Relaxed structures from a DFT study of interstitial F at the Σ5 (210)[001] symmetric tilt grain boundary in L12 Al3Sc

They can include metastable forms and reference structures, such as a clean host or a free molecule. Learned potentials proposed many of the starting structures, and made any amorphous part.

A periodic cell (Al126FSc42), relaxed in r2SCAN with the first 24 atoms held:
169
Lattice="12.2598 0 0 0 9.1379 0 0 0 26.415" pbc="T T T"
Al 2.043 1.541 0.216
Al 6.13 1.541 0.216
Al 10.217 1.541 0.216
Sc 0 8.482 0.871
Sc 4.087 8.482 0.871
Sc 8.173 8.482 0.871
Al 2.043 4.019 1.262
Al 6.13 4.019 1.262
Al 10.217 4.019 1.262
Al 0 2.273 1.929
Al 4.087 2.273 1.929
Al 8.173 2.273 1.929
Al 0 6.841 24.487
Al 4.087 6.841 24.487
Al 8.173 6.841 24.487
Al 2.043 8.588 25.153
Al 6.13 8.588 25.153
Al 10.217 8.588 25.153
Sc 0 3.913 25.544
Sc 4.087 3.913 25.544
Sc 8.173 3.913 25.544
Al 2.043 6.11 26.199
Al 6.13 6.11 26.199
Al 10.217 6.11 26.199
Al 2.045 6.922 2.251
Al 6.129 6.922 2.253
Al 10.214 6.922 2.251
Al 2.043 0.459 2.857
Al 6.127 0.459 2.859
Al 10.213 0.46 2.857
Sc 4.084 5.024 2.971
Sc 8.17 5.025 2.971
Sc 12.258 5.025 2.967
Al 4.084 7.79 3.826
Al 8.168 7.791 3.823
Al 12.256 7.79 3.818
Al 2.038 3.194 3.878
Al 6.123 3.196 3.88
Al 10.212 3.194 3.878
Sc 4.081 1.381 4.744
Sc 8.164 1.381 4.742
Sc 12.256 1.377 4.74
Al 2.042 5.919 4.805
Al 6.123 5.922 4.808
Al 10.21 5.918 4.803
Al 2.039 8.681 5.644
Al 6.121 8.681 5.646
Al 10.208 8.681 5.639
Al 4.079 4.105 5.703
Al 8.166 4.104 5.7
Al 12.253 4.099 5.695
Al 2.038 2.277 6.597
Al 6.119 2.277 6.601
Al 10.209 2.275 6.592
Sc 8.165 6.849 6.592
Sc 12.254 6.846 6.574
Sc 4.079 6.851 6.602
Al 12.258 0.442 7.494
Al 4.074 0.45 7.507
Al 8.166 0.45 7.491
Al 2.03 5.009 7.547
Al 6.124 5.012 7.545
Al 10.209 5.012 7.545
Sc 8.165 3.17 8.45
Al 2.024 7.758 8.409
Al 6.122 7.774 8.395
Al 10.213 7.777 8.378
Sc 4.077 3.177 8.46
Sc 12.251 3.154 8.454
Al 2.04 1.354 9.315
Al 6.119 1.364 9.32
Al 10.208 1.353 9.31
Al 12.237 5.885 9.314
Al 4.13 5.896 9.356
Al 8.159 5.904 9.364
Sc 0.003 8.678 10.233
Sc 8.16 8.679 10.22
Al 2.024 4.097 10.343
Al 6.135 4.106 10.336
Al 10.193 4.079 10.325
Sc 4.067 8.664 10.265
Al 2.106 6.714 10.926
Al 10.169 6.765 10.929
Al 6.135 6.786 10.958
Al 4.096 2.319 11.286
Al 8.165 2.288 11.269
Al 12.247 2.279 11.283
Al 10.214 0.538 11.933
Al 6.132 0.574 11.939
Al 2.081 0.663 11.959
F 0.66 7.182 12.024
Sc 12.189 5.079 12.277
Sc 4.111 5.222 12.326
Sc 8.173 5.199 12.326
Al 6.139 3.044 13
Al 10.181 3.011 13.012
Al 2.047 3.08 13.029
Al 6.138 7.633 13.427
Al 10.166 7.634 13.452
Al 2.232 7.721 13.483
Sc 8.175 0.725 14.079
Sc 4.14 0.759 14.108
Sc 12.257 0.76 14.074
Al 2.055 5.233 14.435
Al 6.149 5.154 14.471
Al 10.233 5.156 14.457
Al 0.02 6.933 15.136
Al 8.178 6.899 15.148
Al 4.14 6.922 15.173
Al 2.059 2.242 15.485
Al 10.22 2.248 15.485
Al 6.152 2.265 15.484
Al 2.069 8.724 16.083
Al 6.156 8.721 16.089
Al 10.226 8.717 16.083
Sc 0.02 4.149 16.166
Sc 8.19 4.149 16.193
Sc 4.091 4.151 16.172
Al 0.011 1.375 17.043
Al 4.103 1.379 17.053
Al 8.188 1.376 17.054
Al 2.053 5.977 17.088
Al 6.144 5.97 17.102
Al 10.237 5.975 17.085
Al 2.053 3.247 18.023
Al 6.14 3.25 18.033
Al 10.231 3.247 18.028
Sc 0.012 7.785 17.968
Sc 4.104 7.785 17.977
Sc 8.186 7.779 17.968
Al 2.055 0.482 18.863
Al 6.144 0.482 18.869
Al 10.227 0.481 18.864
Al 0.011 5.052 18.913
Al 4.093 5.052 18.916
Al 8.185 5.053 18.922
Sc 0.009 2.307 19.817
Sc 4.094 2.309 19.818
Sc 8.183 2.31 19.821
Al 2.051 6.875 19.816
Al 6.14 6.876 19.82
Al 10.226 6.874 19.817
Al 0.007 8.701 20.715
Al 4.095 8.702 20.72
Al 8.182 8.701 20.718
Al 2.049 4.137 20.769
Al 6.136 4.136 20.772
Al 10.225 4.135 20.772
Al 2.049 1.374 21.608
Al 6.135 1.375 21.61
Al 10.223 1.373 21.609
Sc 0.006 5.97 21.673
Sc 4.091 5.97 21.673
Sc 8.179 5.97 21.675
Al 2.046 7.782 22.535
Al 6.132 7.782 22.537
Al 10.22 7.782 22.535
Al 0.004 3.237 22.59
Al 4.09 3.238 22.591
Al 8.178 3.237 22.591
Sc 0.003 0.466 23.447
Sc 4.089 0.467 23.45
Sc 8.177 0.467 23.449
Al 2.043 5.037 23.555
Al 6.13 5.038 23.556
Al 10.217 5.037 23.556
Al 2.045 2.364 24.164
Al 6.132 2.365 24.164
Al 10.22 2.364 24.164

A periodic cell (Al126FSc42), relaxed in r2SCAN with the first 24 atoms held:
169
Lattice="12.2598 0 0 0 9.1379 0 0 0 26.415" pbc="T T T"
Al 2.043 1.541 0.216
Al 6.13 1.541 0.216
Al 10.217 1.541 0.216
Sc 0 8.482 0.871
Sc 4.087 8.482 0.871
Sc 8.173 8.482 0.871
Al 2.043 4.019 1.262
Al 6.13 4.019 1.262
Al 10.217 4.019 1.262
Al 0 2.273 1.929
Al 4.087 2.273 1.929
Al 8.173 2.273 1.929
Al 0 6.841 24.487
Al 4.087 6.841 24.487
Al 8.173 6.841 24.487
Al 2.043 8.588 25.153
Al 6.13 8.588 25.153
Al 10.217 8.588 25.153
Sc 0 3.913 25.544
Sc 4.087 3.913 25.544
Sc 8.173 3.913 25.544
Al 2.043 6.11 26.199
Al 6.13 6.11 26.199
Al 10.217 6.11 26.199
Al 2.043 6.931 2.252
Al 6.133 6.931 2.251
Al 10.22 6.93 2.253
Al 2.043 0.469 2.858
Al 6.132 0.468 2.857
Al 10.217 0.468 2.859
Sc 0 5.034 2.969
Sc 4.087 5.036 2.963
Sc 8.175 5.035 2.965
Al -0.001 7.803 3.827
Al 4.086 7.805 3.821
Al 8.176 7.803 3.825
Al 2.041 3.209 3.879
Al 6.131 3.209 3.876
Al 10.216 3.209 3.88
Sc 4.085 1.398 4.738
Sc 8.175 1.397 4.739
Sc 12.258 1.396 4.742
Al 2.041 5.939 4.805
Al 6.132 5.938 4.803
Al 10.218 5.936 4.81
Al 2.041 8.699 5.643
Al 6.13 8.7 5.64
Al 10.216 8.699 5.649
Al 4.087 4.128 5.69
Al 8.174 4.123 5.698
Al 12.257 4.123 5.703
Al 2.041 2.297 6.599
Al 6.134 2.299 6.587
Al 10.215 2.299 6.601
Sc 4.087 6.872 6.588
Sc 8.176 6.865 6.599
Sc 12.257 6.869 6.605
Al 0.001 0.476 7.5
Al 4.082 0.474 7.484
Al 8.174 0.474 7.491
Al 2.047 5.04 7.538
Al 6.131 5.044 7.541
Al 10.216 5.036 7.562
Sc 4.106 3.198 8.42
Sc 8.164 3.203 8.449
Al 2.041 7.806 8.385
Al 6.128 7.805 8.378
Al 10.212 7.806 8.391
Sc 12.253 3.205 8.452
Al 2.039 1.413 9.333
Al 6.128 1.386 9.306
Al 10.203 1.379 9.308
Al 0.001 5.922 9.4
Al 4.09 5.94 9.353
Al 8.164 5.933 9.373
Sc 4.076 8.715 10.212
Sc 8.163 8.704 10.23
Sc 12.254 8.69 10.238
Al 6.115 4.141 10.331
Al 2.103 4.174 10.255
Al 10.204 4.113 10.376
Al 2.052 6.827 10.945
Al 6.115 6.826 10.938
Al 10.191 6.812 10.943
Al 4.09 2.321 11.22
Al 8.092 2.312 11.243
Al 12.16 2.259 11.173
Al 6.105 0.566 11.941
Al 2.05 0.587 11.956
Al 10.198 0.608 11.965
Sc 4.094 5.297 12.336
Sc 8.13 5.294 12.345
Sc 12.249 5.515 12.453
F 0.518 3.327 12.591
Al 6.063 3.045 12.995
Al 9.917 3.043 13.005
Al 2.385 3.071 13.112
Al 2.074 7.618 13.425
Al 6.122 7.604 13.423
Al 10.173 7.608 13.417
Sc 12.244 0.51 14.136
Sc 4.079 0.647 14.101
Sc 8.147 0.637 14.092
Al 6.122 5.135 14.482
Al 10.213 5.113 14.485
Al 2.072 5.197 14.519
Al 8.156 6.86 15.149
Al 4.102 6.877 15.162
Al 12.248 6.859 15.163
Al 10.236 2.218 15.441
Al 2.018 2.18 15.496
Al 6.126 2.207 15.468
Al 2.051 8.663 16.093
Al 6.129 8.675 16.082
Al 10.203 8.675 16.081
Sc 0.008 4.13 16.219
Sc 4.08 4.096 16.172
Sc 8.169 4.104 16.177
Al 8.175 1.345 17.038
Al 4.084 1.339 17.051
Al 12.246 1.342 17.053
Al 2.058 5.936 17.124
Al 6.127 5.933 17.098
Al 10.207 5.932 17.107
Al 2.047 3.206 18.032
Al 6.127 3.208 18.023
Al 10.212 3.207 18.021
Sc 12.255 7.75 17.955
Sc 4.091 7.754 17.975
Sc 8.168 7.752 17.962
Al 2.041 0.451 18.867
Al 6.131 0.454 18.862
Al 10.213 0.451 18.867
Al 4.085 5.02 18.918
Al 8.172 5.022 18.918
Al 12.257 5.027 18.934
Sc 4.086 2.282 19.822
Sc 8.172 2.283 19.816
Sc 12.257 2.284 19.819
Al 6.13 6.849 19.819
Al 2.041 6.854 19.825
Al 10.214 6.851 19.82
Al -0.001 8.68 20.715
Al 4.086 8.679 20.718
Al 8.172 8.679 20.713
Al 2.042 4.114 20.777
Al 6.13 4.112 20.772
Al 10.214 4.114 20.774
Al 2.041 1.356 21.609
Al 6.131 1.356 21.608
Al 10.215 1.357 21.608
Sc 4.086 5.952 21.674
Sc 8.171 5.952 21.674
Sc 12.258 5.952 21.679
Al 2.041 7.768 22.538
Al 6.128 7.766 22.538
Al 10.213 7.767 22.537
Al 4.086 3.223 22.592
Al 8.172 3.223 22.59
Al 12.258 3.223 22.593
Sc 4.087 0.456 23.444
Sc 8.173 0.456 23.443
Sc 12.259 0.457 23.444
Al 2.042 5.026 23.557
Al 6.127 5.027 23.557
Al 10.212 5.028 23.557
Al 2.042 2.354 24.164
Al 6.129 2.354 24.163
Al 10.215 2.354 24.164

A periodic cell (Al126FSc42), relaxed in r2SCAN with the first 24 atoms held:
169
Lattice="12.2598 0 0 0 9.1379 0 0 0 26.415" pbc="T T T"
Al 2.043 1.541 0.216
Al 6.13 1.541 0.216
Al 10.217 1.541 0.216
Sc 0 8.482 0.871
Sc 4.087 8.482 0.871
Sc 8.173 8.482 0.871
Al 2.043 4.019 1.262
Al 6.13 4.019 1.262
Al 10.217 4.019 1.262
Al 0 2.273 1.929
Al 4.087 2.273 1.929
Al 8.173 2.273 1.929
Al 0 6.841 24.487
Al 4.087 6.841 24.487
Al 8.173 6.841 24.487
Al 2.043 8.588 25.153
Al 6.13 8.588 25.153
Al 10.217 8.588 25.153
Sc 0 3.913 25.544
Sc 4.087 3.913 25.544
Sc 8.173 3.913 25.544
Al 2.043 6.11 26.199
Al 6.13 6.11 26.199
Al 10.217 6.11 26.199
Al 2.044 6.926 2.253
Al 6.13 6.927 2.252
Al 10.217 6.927 2.252
Al 2.043 0.466 2.858
Al 6.128 0.465 2.858
Al 10.217 0.466 2.857
Sc 0 5.031 2.968
Sc 4.084 5.03 2.968
Sc 8.172 5.03 2.969
Al 4.083 7.798 3.827
Al 8.171 7.8 3.821
Al 12.258 7.799 3.825
Al 2.04 3.205 3.881
Al 6.124 3.204 3.879
Al 10.214 3.205 3.88
Sc 4.08 1.391 4.742
Sc 8.17 1.393 4.738
Sc 12.258 1.392 4.74
Al 2.041 5.929 4.811
Al 6.124 5.93 4.807
Al 10.215 5.931 4.806
Al 2.039 8.693 5.649
Al 6.124 8.694 5.639
Al 10.214 8.695 5.641
Al 4.08 4.116 5.703
Al 8.168 4.118 5.7
Al 12.256 4.116 5.704
Al 2.038 2.294 6.604
Al 6.123 2.294 6.595
Al 10.216 2.292 6.599
Sc 4.081 6.859 6.603
Sc 8.166 6.865 6.586
Sc 12.256 6.862 6.597
Al 4.078 0.467 7.494
Al 8.173 0.472 7.481
Al 12.257 0.47 7.498
Al 6.125 5.027 7.548
Al 10.212 5.03 7.543
Al 2.037 5.027 7.559
Sc 8.168 3.192 8.45
Al 2.035 7.79 8.391
Al 6.125 7.788 8.377
Al 10.21 7.803 8.371
Sc 0 3.195 8.467
Sc 4.078 3.192 8.462
Al 2.036 1.375 9.324
Al 6.128 1.375 9.303
Al 10.22 1.388 9.319
Al 4.08 5.913 9.379
Al 8.159 5.925 9.354
Al 12.244 5.93 9.36
Sc 4.085 8.672 10.219
Sc 8.165 8.701 10.197
Sc 12.257 8.683 10.24
Al 6.132 4.12 10.335
Al 10.199 4.128 10.322
Al 2.035 4.096 10.406
Al 6.133 6.804 10.937
Al 10.173 6.829 10.925
Al 2.031 6.781 10.953
Al 4.138 2.271 11.249
Al 0.015 2.302 11.3
Al 8.164 2.304 11.263
Al 6.145 0.544 11.926
Al 2.054 0.578 11.945
Al 10.203 0.564 11.928
Sc 12.15 5.297 12.243
Sc 8.163 5.241 12.322
Sc 4.121 5.251 12.33
Al 2.315 2.986 13.042
Al 6.125 3.025 12.993
Al 10.167 3.042 12.966
Al 2.013 7.629 13.424
Al 6.166 7.597 13.418
Al 10.222 7.614 13.415
F 0.698 4.163 13.946
Sc 4.124 0.623 14.077
Sc 8.175 0.675 14.076
Sc 12.246 0.656 14.087
Al 6.143 5.126 14.473
Al 2.135 5.247 14.475
Al 10.171 5.156 14.482
Al 4.144 6.912 15.145
Al 8.175 6.88 15.145
Al 12.242 6.938 15.165
Al 10.225 2.243 15.449
Al 2.09 2.128 15.518
Al 6.136 2.216 15.464
Al 2.055 8.662 16.09
Al 6.147 8.687 16.083
Al 10.216 8.696 16.075
Sc 0.013 4.126 16.194
Sc 4.077 4.112 16.152
Sc 8.169 4.122 16.199
Al 8.18 1.355 17.041
Al 12.253 1.357 17.039
Al 4.115 1.334 17.052
Al 2.041 5.943 17.089
Al 6.135 5.943 17.091
Al 10.222 5.949 17.109
Al 2.052 3.219 18.023
Al 6.128 3.214 18.022
Al 10.219 3.222 18.026
Sc 4.094 7.747 17.97
Sc 0.001 7.773 17.978
Sc 8.178 7.763 17.963
Al 2.051 0.463 18.858
Al 6.137 0.455 18.866
Al 10.217 0.465 18.867
Al 0.004 5.039 18.919
Al 4.084 5.024 18.912
Al 8.175 5.034 18.923
Sc 0.004 2.295 19.809
Sc 4.09 2.288 19.82
Sc 8.174 2.292 19.816
Al 2.045 6.857 19.822
Al 6.133 6.854 19.817
Al 10.216 6.862 19.82
Al 0.002 8.69 20.718
Al 4.091 8.684 20.715
Al 8.176 8.686 20.715
Al 2.046 4.122 20.771
Al 6.131 4.118 20.77
Al 10.217 4.121 20.771
Al 2.044 1.362 21.608
Al 6.132 1.36 21.608
Al 10.218 1.363 21.607
Sc 0.001 5.959 21.673
Sc 4.088 5.955 21.672
Sc 8.173 5.956 21.674
Al 2.043 7.771 22.538
Al 6.13 7.771 22.536
Al 10.216 7.773 22.536
Al 0.001 3.229 22.588
Al 4.086 3.227 22.591
Al 8.174 3.227 22.59
Sc 0.001 0.461 23.446
Sc 4.088 0.459 23.444
Sc 8.174 0.459 23.446
Al 2.042 5.03 23.555
Al 6.127 5.03 23.556
Al 10.214 5.03 23.556
Al 2.043 2.358 24.163
Al 6.13 2.357 24.163
Al 10.216 2.357 24.163

A periodic cell (Al126FSc42), relaxed in r2SCAN with the first 24 atoms held:
169
Lattice="12.2598 0 0 0 9.1379 0 0 0 26.415" pbc="T T T"
Al 2.043 1.541 0.216
Al 6.13 1.541 0.216
Al 10.217 1.541 0.216
Sc 0 8.482 0.871
Sc 4.087 8.482 0.871
Sc 8.173 8.482 0.871
Al 2.043 4.019 1.262
Al 6.13 4.019 1.262
Al 10.217 4.019 1.262
Al 0 2.273 1.929
Al 4.087 2.273 1.929
Al 8.173 2.273 1.929
Al 0 6.841 24.487
Al 4.087 6.841 24.487
Al 8.173 6.841 24.487
Al 2.043 8.588 25.153
Al 6.13 8.588 25.153
Al 10.217 8.588 25.153
Sc 0 3.913 25.544
Sc 4.087 3.913 25.544
Sc 8.173 3.913 25.544
Al 2.043 6.11 26.199
Al 6.13 6.11 26.199
Al 10.217 6.11 26.199
Al 2.049 6.939 2.253
Al 6.135 6.939 2.252
Al 10.224 6.937 2.252
Al 2.048 0.477 2.861
Al 6.134 0.477 2.86
Al 10.223 0.475 2.859
Sc 0.007 5.042 2.964
Sc 4.092 5.045 2.962
Sc 8.178 5.043 2.963
Al 0.007 7.813 3.828
Al 4.091 7.816 3.829
Al 8.181 7.814 3.823
Al 2.05 3.221 3.883
Al 6.133 3.22 3.88
Al 10.225 3.219 3.878
Sc 0.011 1.408 4.747
Sc 8.183 1.41 4.738
Sc 4.09 1.411 4.75
Al 10.229 5.949 4.806
Al 2.053 5.951 4.811
Al 6.138 5.953 4.806
Al 6.139 8.718 5.648
Al 10.232 8.713 5.649
Al 0.011 4.137 5.697
Al 4.097 4.145 5.696
Al 8.187 4.14 5.692
Al 2.05 8.716 5.654
Al 2.055 2.312 6.613
Al 6.142 2.317 6.595
Al 10.233 2.311 6.595
Sc 0.016 6.884 6.608
Sc 4.095 6.897 6.6
Sc 8.194 6.888 6.592
Al 0.026 0.486 7.52
Al 4.09 0.504 7.521
Al 8.192 0.495 7.476
Al 2.057 5.056 7.549
Al 6.149 5.066 7.539
Al 10.236 5.056 7.544
Sc 0.006 3.209 8.43
Sc 4.109 3.235 8.442
Sc 8.2 3.22 8.436
Al 2.054 7.837 8.416
Al 6.137 7.839 8.369
Al 10.245 7.832 8.389
Al 6.149 1.416 9.316
Al 10.246 1.396 9.322
Al 2.052 1.454 9.398
Al 0.017 5.933 9.399
Al 4.12 5.97 9.363
Al 8.203 5.956 9.354
Sc 8.182 8.728 10.184
Al 2.083 4.188 10.333
Al 6.179 4.185 10.305
Sc 0.057 8.73 10.31
Sc 4.074 8.73 10.281
Al 10.246 4.146 10.353
Al 2.058 6.801 10.928
Al 6.185 6.882 10.916
Al 10.207 6.867 10.942
Al 8.191 2.317 11.211
Al 4.198 2.366 11.188
Al 12.148 2.271 11.297
F 1.012 3.656 11.899
Al 10.177 0.537 11.956
Al 6.155 0.559 11.954
Al 2.112 0.816 12.18
Sc 8.173 5.318 12.346
Sc 4.21 5.505 12.342
Sc 12.185 5.53 12.456
Al 6.295 3.061 12.914
Al 10.111 3.033 12.99
Al 2.044 7.594 13.383
Al 6.175 7.556 13.431
Al 10.143 7.574 13.448
Al 3.663 3.111 13.584
Sc 12.164 0.471 14.121
Sc 8.154 0.605 14.106
Sc 4.131 0.419 14.203
Al 2.049 5.027 14.424
Al 6.095 5.056 14.505
Al 10.188 5.098 14.5
Al 4.069 6.819 15.176
Al 8.149 6.819 15.182
Al 12.24 6.821 15.158
Al 1.966 2.182 15.301
Al 6.065 2.212 15.416
Al 10.2 2.179 15.457
Al 6.132 8.648 16.108
Al 10.187 8.637 16.09
Al 2.025 8.653 16.088
Sc 4.048 4.09 16.244
Sc 8.146 4.066 16.186
Sc 12.244 4.089 16.185
Al 8.145 1.322 17.041
Al 12.244 1.321 17.028
Al 4.04 1.317 17.059
Al 2.026 5.913 17.08
Al 6.118 5.909 17.117
Al 10.194 5.907 17.11
Sc 12.246 7.73 17.946
Al 2.016 3.159 17.996
Al 6.112 3.176 18.028
Al 10.198 3.183 18.021
Sc 4.072 7.73 17.967
Sc 8.154 7.731 17.975
Al 2.028 0.423 18.871
Al 6.109 0.434 18.869
Al 10.203 0.435 18.854
Al 4.059 5.007 18.934
Al 8.159 5 18.922
Al 12.249 5.004 18.919
Sc 4.067 2.267 19.819
Sc 8.161 2.266 19.818
Sc 12.247 2.264 19.809
Al 2.028 6.834 19.818
Al 6.114 6.832 19.824
Al 10.207 6.832 19.817
Al 4.073 8.662 20.717
Al 8.164 8.665 20.714
Al 12.249 8.663 20.71
Al 2.029 4.097 20.769
Al 6.118 4.097 20.774
Al 10.207 4.099 20.768
Al 2.032 1.344 21.606
Al 6.119 1.344 21.607
Al 10.209 1.344 21.604
Sc 4.075 5.939 21.678
Sc 8.165 5.94 21.672
Sc 12.25 5.939 21.673
Al 2.034 7.758 22.537
Al 6.12 7.755 22.54
Al 10.209 7.757 22.537
Al 4.079 3.213 22.59
Al 8.166 3.213 22.589
Al 12.252 3.213 22.589
Sc 4.081 0.45 23.441
Sc 8.169 0.448 23.44
Sc 12.255 0.45 23.439
Al 2.036 5.019 23.556
Al 6.123 5.019 23.557
Al 10.21 5.019 23.556
Al 2.037 2.348 24.163
Al 6.126 2.347 24.163
Al 10.212 2.348 24.162

A periodic cell (Al126FSc42), relaxed in r2SCAN with the first 24 atoms held:
169
Lattice="12.2598 0 0 0 9.1379 0 0 0 26.415" pbc="T T T"
Al 2.043 1.541 0.216
Al 6.13 1.541 0.216
Al 10.217 1.541 0.216
Sc 0 8.482 0.871
Sc 4.087 8.482 0.871
Sc 8.173 8.482 0.871
Al 2.043 4.019 1.262
Al 6.13 4.019 1.262
Al 10.217 4.019 1.262
Al 0 2.273 1.929
Al 4.087 2.273 1.929
Al 8.173 2.273 1.929
Al 0 6.841 24.487
Al 4.087 6.841 24.487
Al 8.173 6.841 24.487
Al 2.043 8.588 25.153
Al 6.13 8.588 25.153
Al 10.217 8.588 25.153
Sc 0 3.913 25.544
Sc 4.087 3.913 25.544
Sc 8.173 3.913 25.544
Al 2.043 6.11 26.199
Al 6.13 6.11 26.199
Al 10.217 6.11 26.199
Al 10.222 6.938 2.25
Al 2.048 6.939 2.252
Al 6.132 6.939 2.25
Al 2.046 0.478 2.858
Al 6.13 0.478 2.858
Al 10.221 0.477 2.857
Sc 0.005 5.045 2.965
Sc 4.088 5.045 2.964
Sc 8.176 5.044 2.96
Al 0.004 7.817 3.822
Al 4.089 7.817 3.825
Al 8.177 7.815 3.819
Al 2.046 3.222 3.884
Al 6.129 3.221 3.879
Al 10.222 3.222 3.877
Sc 0.007 1.411 4.742
Sc 4.086 1.413 4.748
Sc 8.178 1.412 4.736
Al 2.049 5.953 4.809
Al 6.133 5.953 4.802
Al 10.224 5.952 4.8
Al 2.047 8.719 5.649
Al 6.132 8.718 5.641
Al 10.225 8.719 5.641
Al 0.006 4.142 5.703
Al 4.088 4.144 5.699
Al 8.177 4.144 5.687
Al 2.045 2.32 6.612
Al 6.132 2.317 6.593
Al 10.229 2.317 6.597
Sc 0.007 6.894 6.592
Sc 4.087 6.893 6.597
Sc 8.183 6.893 6.583
Al 0.016 0.502 7.503
Al 4.087 0.502 7.512
Al 8.18 0.497 7.474
Al 6.136 5.066 7.538
Al 10.226 5.061 7.539
Al 2.048 5.066 7.575
Sc 4.094 3.228 8.444
Sc 8.177 3.224 8.42
Al 2.05 7.841 8.394
Al 6.135 7.834 8.366
Al 10.233 7.834 8.372
Sc 0.01 3.234 8.459
Al 6.145 1.415 9.313
Al 10.233 1.418 9.305
Al 8.182 5.958 9.344
Al 2.039 1.426 9.393
Al 4.098 5.961 9.361
Al 12.255 5.967 9.363
Sc 0.019 8.722 10.245
Sc 4.087 8.724 10.249
Sc 8.187 8.731 10.192
Al 6.164 4.179 10.302
Al 10.203 4.179 10.315
Al 2.054 4.178 10.383
Al 2.035 6.819 10.92
Al 6.167 6.869 10.915
Al 10.197 6.862 10.928
Al 8.196 2.313 11.199
Al 4.187 2.356 11.204
Al 12.151 2.371 11.228
Al 6.151 0.551 11.951
Al 10.224 0.573 11.955
Al 2.139 0.703 12.086
Sc 8.164 5.322 12.339
Sc 12.17 5.413 12.339
Sc 4.144 5.478 12.335
F 0.984 2.05 12.749
Al 6.316 3.058 12.896
Al 10.119 3.072 12.946
Al 6.17 7.543 13.426
Al 2.006 7.577 13.388
Al 10.185 7.568 13.424
Al 3.717 3.078 13.637
Sc 8.162 0.594 14.094
Sc 4.129 0.385 14.204
Sc 12.207 0.471 14.171
Al 2.004 4.948 14.369
Al 6.081 5.042 14.494
Al 10.198 5.089 14.491
Al 12.243 6.795 15.141
Al 4.048 6.8 15.165
Al 8.158 6.812 15.16
Al 2.05 2.177 15.436
Al 6.06 2.212 15.4
Al 10.21 2.185 15.427
Al 2.035 8.641 16.096
Al 6.136 8.641 16.102
Al 10.187 8.628 16.083
Sc 8.146 4.062 16.179
Sc 12.251 4.075 16.201
Sc 4.055 4.102 16.265
Al 8.154 1.318 17.029
Al 12.242 1.319 17.037
Al 4.074 1.312 17.09
Al 2.021 5.908 17.066
Al 6.125 5.906 17.112
Al 10.198 5.9 17.102
Sc 12.249 7.728 17.94
Al 2.029 3.169 18.032
Al 6.12 3.169 18.029
Al 10.2 3.174 18.016
Sc 4.075 7.717 17.962
Sc 8.159 7.726 17.964
Al 2.036 0.423 18.873
Al 6.118 0.426 18.873
Al 10.203 0.429 18.852
Al 4.066 5.004 18.945
Al 8.164 4.998 18.919
Al 12.25 5.002 18.921
Sc 4.078 2.264 19.838
Sc 8.165 2.262 19.815
Sc 12.249 2.261 19.814
Al 2.03 6.828 19.817
Al 6.12 6.829 19.823
Al 10.208 6.829 19.814
Al 4.077 8.656 20.717
Al 8.169 8.66 20.711
Al 12.251 8.659 20.709
Al 2.032 4.094 20.781
Al 6.125 4.095 20.776
Al 10.209 4.096 20.766
Al 2.034 1.34 21.61
Al 6.125 1.34 21.61
Al 10.21 1.341 21.604
Sc 4.079 5.936 21.683
Sc 8.168 5.937 21.673
Sc 12.251 5.937 21.674
Al 2.035 7.755 22.538
Al 6.124 7.752 22.54
Al 10.211 7.753 22.537
Al 4.082 3.212 22.597
Al 8.169 3.211 22.589
Al 12.253 3.211 22.59
Sc 4.083 0.448 23.442
Sc 8.171 0.446 23.439
Sc 12.255 0.448 23.439
Al 2.036 5.017 23.558
Al 6.126 5.018 23.559
Al 10.211 5.019 23.557
Al 2.038 2.346 24.164
Al 6.129 2.345 24.164
Al 10.212 2.346 24.162
